Relaxed crystal structures

Sr3MoO6 (R-3), relaxed in HSE06:
{"group": "R-3", "cell": {"a": 9.788, "c": 11.449}, "sites": [["Sr", "18f", 0.0409, 0.2692, 0.2057], ["Mo", "3a", 0, 0, 0], ["Mo", "3b", 0, 0, 0.5], ["O", "18f", 0.0258, 0.1701, 0.902], ["O", "18f", 0.0266, 0.1759, 0.4075]]}

Rb2MoO4 (Pnma), relaxed in HSE06:
{"group": "Pnma", "cell": {"a": 8.278, "b": 6.614, "c": 11.048}, "sites": [["Rb", "4c", -0.0158, 0.25, 0.2178], ["Rb", "4c", 0.3155, 0.25, 0.932], ["Mo", "4c", 0.2849, 0.25, 0.5942], ["O", "4c", 0.1544, 0.25, 0.4679], ["O", "4c", 0.4852, 0.25, 0.5447], ["O", "8d", 0.2489, 0.0335, 0.683]]}

K2MoO4 (C2/m), relaxed in HSE06:
{"group": "C2/m", "cell": {"a": 12.415, "b": 6.156, "c": 7.592, "beta": 116.01}, "sites": [["K", "4i", 0.0099, 0, 0.2339], ["K", "4i", 0.3445, 0, 0.251], ["Mo", "4i", 0.3229, 0, 0.7719], ["O", "4i", 0.1678, 0, 0.6183], ["O", "4i", 0.4081, 0, 0.6381], ["O", "8j", 0.1436, 0.2667, 0.0801]]}

Cs2MoO4 (Pnma), relaxed in HSE06:
{"group": "Pnma", "cell": {"a": 8.607, "b": 6.689, "c": 11.713}, "sites": [["Cs", "4c", -0.0038, 0.25, 0.2085], ["Cs", "4c", 0.3249, 0.25, 0.9244], ["Mo", "4c", 0.2811, 0.25, 0.583], ["O", "4c", 0.1938, 0.25, 0.4467], ["O", "4c", 0.4835, 0.25, 0.5684], ["O", "8d", 0.222, 0.0345, 0.6574]]}
